Relaxed structures: amorphous SiO2/HfO2 with an oxide layer of 75% Nd and 25% Ti

Each slab has the added oxide between SiO2 below and HfO2 above. Learned potentials melted, quenched and relaxed it. DFT then relaxed only its middle, for up to 12 steps.

A slab (Hf24Nd6O109Si24Ti2), relaxed in r2SCAN:
165
Lattice="10.5 0 0 0 10.5 0 0 0 29" pbc="T T F"
O 7.371 4.934 5.195
O 4.651 5.591 5.167
O 1.428 1.684 5.443
O 9.384 2.866 5.437
O 2.756 3.813 5.404
O 6.246 7.569 5.382
O 9.777 0.232 5.707
Si 6.162 5.963 5.684
O 4.251 1.66 5.869
Si 10.389 1.69 6.011
O 6.855 2.518 6.047
Si 8.045 3.649 6.024
Si 3.29 5.213 5.986
O 2.093 6.323 5.998
O 6.211 10.37 6.008
Si 2.782 2.344 6.091
O 8.3 8.687 6.155
O 0.492 8.458 6.345
Si 6.706 8.83 6.328
Si 5.757 1.38 6.482
Si 9.676 9.382 6.591
Si 1.117 7.121 7.037
O 6.214 5.723 7.29
O 8.59 4.231 7.464
O 3.717 4.89 7.516
O 10.267 6.33 7.523
O 10.495 1.789 7.643
O 2.528 2.356 7.71
O 6.161 8.542 7.825
O 5.701 1.542 8.095
O 9.468 9.701 8.161
O 0.676 4.146 8.327
Si 9.78 4.975 8.289
Si 5.046 5.304 8.322
O 2.06 7.514 8.308
Si 1.121 2.605 8.484
Si 5.304 8.159 9.125
O 5.559 3.998 9.18
O 4.76 6.609 9.225
O 3.969 9.095 9.158
Si 5.903 2.415 9.445
Si 2.43 8.625 9.428
O 1.326 9.841 9.416
O 9.087 5.458 9.639
Si 10.194 9.803 9.591
O 7.446 2.101 9.876
O 1.393 2.421 10.09
O 9.586 0.584 10.382
O 6.297 8.271 10.36
O 9.861 8.461 10.43
O 5.037 2.033 10.783
O 2.394 7.882 10.854
Si 8.177 1.143 10.975
O 2.073 4.801 11.208
Si 9.122 5.081 11.209
Si 1.145 3.471 11.343
O 10.076 3.79 11.277
O 7.264 10.353 11.415
O 7.677 4.881 11.806
Ti 2.909 6.339 11.761
Si 6.789 8.833 11.771
Si 9.675 7.876 11.921
O 9.943 6.29 11.962
O 3.529 0.135 12.062
Si 4.54 1.33 12.205
O 8.337 1.973 12.336
O 4.576 5.931 12.268
O 8.117 8.102 12.384
Nd 5.966 4.045 12.8
O 1.346 2.921 12.855
O 5.703 8.556 12.888
O 3.798 2.608 12.98
O 10.496 8.616 13.06
O 5.849 1.329 13.198
O 2.704 7.237 13.303
Nd 2.119 9.541 13.498
Si 2.473 2.585 13.973
Hf 7.713 1.353 14.094
Hf 4.668 7.3 14.063
O 9.566 0.467 14.371
O 5.959 5.652 14.432
O 1.975 1.168 14.624
O 4.159 9.54 14.702
O 7.311 3.086 14.937
Nd 8.966 8.658 14.877
O 7.061 10.119 14.973
O 2.976 3.567 15.182
O 0.154 3.173 15.395
O 8.429 6.389 15.426
Si 6.843 6.146 15.719
O 3.49 7.269 15.662
Ti 5.376 10.351 15.709
Hf 0.128 1.335 15.796
O 0.556 8.381 15.808
O 6.112 7.604 15.921
Nd 10.417 5.193 16.149
O 5.568 1.6 16.336
O 8.776 1.329 16.795
Hf 7.121 3.022 16.932
O 6.689 5.091 16.922
Hf 3.417 3.76 17.112
Hf 4.315 7.678 17.341
O 1.02 0.267 17.364
O 8.921 4.041 17.447
O 4.223 5.598 17.423
O 4.97 9.659 17.361
O 1.697 4.769 17.553
O 9.041 9.123 17.62
Hf 0.632 8.699 17.704
O 5.32 3.348 18.109
O 2.916 2.206 18.273
O 2.435 7.72 18.347
O 10.407 6.915 18.414
Hf 8.876 0.446 18.707
O 5.907 7.165 18.71
Nd 5.184 0.989 18.9
O 7.544 2.109 18.861
Hf 5.417 5.248 19.052
Hf 1.677 0.984 19.212
O 10.285 1.986 19.215
Hf 1.672 5.944 19.156
Hf 9.019 3.561 19.33
Nd 8.124 7.655 19.28
O 0.104 9.926 19.632
O 7.293 9.944 19.612
O 7.302 4.829 19.725
O 3.479 4.984 19.745
O 3.316 10.377 19.693
O 0.084 4.751 19.79
O 5.295 0.937 21.347
O 8.804 0.94 21.345
O 1.801 6.188 21.349
O 5.299 6.188 21.349
O 8.802 6.191 21.347
O 1.801 0.939 21.353
O 1.799 3.665 21.543
O 5.296 3.667 21.538
O 8.798 3.669 21.54
O 1.802 8.914 21.541
O 5.297 8.916 21.545
O 8.801 8.92 21.541
Hf 0.048 4.785 21.833
Hf 3.548 4.786 21.834
Hf 7.048 4.786 21.833
Hf 0.052 10.037 21.834
Hf 3.549 10.035 21.838
Hf 7.049 10.034 21.832
Hf 1.799 2.201 22.935
Hf 5.297 2.2 22.928
Hf 8.799 2.199 22.928
Hf 5.299 7.449 22.933
Hf 1.799 7.45 22.932
Hf 8.8 7.452 22.929
O 0.049 0.911 23.305
O 3.55 0.912 23.307
O 7.05 0.91 23.298
O 0.05 6.162 23.301
O 3.548 6.161 23.305
O 7.05 6.161 23.301
O 0.046 3.352 23.358
O 3.549 3.353 23.36
O 7.046 3.35 23.354
O 0.05 8.604 23.359
O 3.548 8.602 23.365
O 7.049 8.602 23.358

A slab (Hf24Nd6O109Si24Ti2), relaxed in r2SCAN:
165
Lattice="10.5 0 0 0 10.5 0 0 0 30" pbc="T T F"
O 0.847 8.879 5.484
O 0.932 1.259 5.699
O 0.265 6.257 5.811
O 2.784 7.264 5.826
Si 1.23 7.497 6.254
Si 0.783 10.255 6.335
O 1.045 3.868 6.404
O 5.348 8.243 6.436
O 8.918 4.305 6.473
O 4.71 5.647 6.564
Si 10.377 4.962 6.718
Si 4.135 7.156 6.683
Si 1.398 2.364 6.829
O 9.794 10.191 6.931
O 8.168 1.87 7.054
O 2.973 2.084 7.13
O 4.761 0.127 7.22
O 6.418 3.913 7.251
Si 7.937 3.423 7.428
O 7.31 9.97 7.436
O 2.071 10.156 7.353
Si 5.804 9.42 7.504
Si 8.584 0.428 7.678
Si 3.33 0.616 7.76
Si 5.347 4.935 7.88
O 1.03 7.616 7.883
O 0.608 2.029 8.21
O 3.703 7.353 8.242
O 10.328 5.417 8.28
O 4.253 4.157 8.789
O 5.888 6.121 8.902
O 8.192 3.64 9.001
Si 0.256 6.779 9.049
O 5.713 8.797 9.008
O 9.165 0.664 9.2
Si 4.938 7.411 9.298
O 3.46 0.611 9.367
O 9.342 7.421 9.436
Si 0.001 1.46 9.591
Si 3.924 3.671 10.299
O 2.588 2.777 10.414
O 1.151 6.74 10.433
O 1.067 0.602 10.451
Si 8.75 3.553 10.486
Si 2.61 1.154 10.647
O 10.099 2.663 10.569
O 5.11 2.774 10.899
O 4.564 7.448 10.879
O 3.757 4.984 11.204
O 7.647 2.713 11.331
Nd 8.312 6.896 11.311
O 9.111 4.761 11.46
Si 4.761 6.069 11.848
O 6.233 0.652 11.918
O 6.291 5.797 11.926
Si 1.073 7.412 11.946
Si 6.205 2.317 11.976
O 3.102 0.666 12.07
O 10.164 8.12 12.282
O 2.152 8.585 12.264
O 7.5 8.901 12.376
Nd 4.275 9.334 12.675
O 8.885 0.71 12.759
Si 7.458 10.479 12.796
O 1.337 6.159 13.004
O 3.931 6.511 13.207
Nd 0.573 10.218 13.31
Nd 9.084 3.065 13.381
O 6.27 2.81 13.489
O 0.731 2.211 13.73
Si 2.615 5.68 13.837
O 2.748 4.069 13.91
O 8.483 6.572 13.851
Ti 8.071 8.241 14.169
O 6.857 10.336 14.306
Si 1.878 2.833 14.701
O 6.46 7.749 14.796
O 4.072 9.014 14.804
O 9.402 9.303 14.887
O 5.45 5.418 15.049
O 3.087 1.842 15.087
O 8.725 4.249 15.238
O 2.768 6.179 15.394
O 1.298 10.086 15.437
Nd 4.973 3.202 15.562
Hf 7.385 5.8 15.579
Hf 4.703 7.275 15.648
O 8.29 1.554 16.024
O 1.206 3.51 16.001
Ti 6.945 0.308 16.104
O 5.418 1.095 16.368
O 0.692 7.225 16.605
O 8.361 7.328 16.66
Hf 0.016 9.077 16.655
Nd 3.194 10.472 16.652
O 6.909 4.269 16.922
Si 2.155 6.709 16.901
Hf 8.687 3.229 17.085
O 3.362 7.768 17.149
O 6.495 9.286 17.058
O 6.026 6.74 17.176
Si 7.122 7.893 17.613
O 4.644 3.243 17.93
O 9.929 4.72 17.945
O 2.427 1.881 17.99
Hf 1.211 3.463 18.03
O 2.207 5.489 17.97
O 9.242 9.67 18
O 10.156 2.119 18.111
O 1.511 9.51 18.087
Hf 6.045 4.506 18.845
O 7.718 2.843 18.875
O 7.377 8.009 19.188
O 4.821 6.014 19.428
Hf 3.731 2.294 19.536
O 7.595 5.456 19.608
O 3.542 0.24 19.785
O 2.363 3.748 19.836
Hf 9.442 5.473 19.784
Hf 9.11 1.821 19.86
Hf 8.854 9.123 19.863
Hf 3.052 5.735 19.965
Hf 1.998 9.488 19.964
O 2.369 7.539 20.114
O 7.907 0.299 20.212
O 10.088 7.331 20.289
O 0.154 0.049 20.358
O 5.207 3.503 20.399
O 10.169 3.662 20.401
O 3.854 1.98 21.99
O 9.101 1.978 21.986
O 3.849 5.471 21.992
O 9.099 5.471 21.993
O 3.853 8.97 21.993
O 9.101 8.969 21.991
O 1.127 1.974 22.186
O 6.378 1.973 22.182
O 1.125 5.473 22.195
O 6.376 5.472 22.189
O 1.127 8.971 22.189
O 6.377 8.972 22.186
Hf 0.015 0.223 22.473
Hf 5.265 0.223 22.475
Hf 0.012 3.723 22.479
Hf 5.261 3.722 22.474
Hf 0.012 7.222 22.482
Hf 5.262 7.22 22.476
Hf 2.599 1.973 23.574
Hf 7.849 1.973 23.57
Hf 2.598 5.471 23.578
Hf 7.847 5.471 23.577
Hf 2.598 8.971 23.577
Hf 7.847 8.971 23.574
O 3.892 0.225 23.945
O 9.141 0.225 23.94
O 3.89 3.722 23.948
O 3.889 7.221 23.947
O 1.452 0.223 24
O 6.702 0.224 24
O 1.449 3.721 24.006
O 6.699 3.721 23.999
O 9.141 3.721 23.95
O 1.449 7.224 24.009
O 6.699 7.223 24.002
O 9.139 7.222 23.952
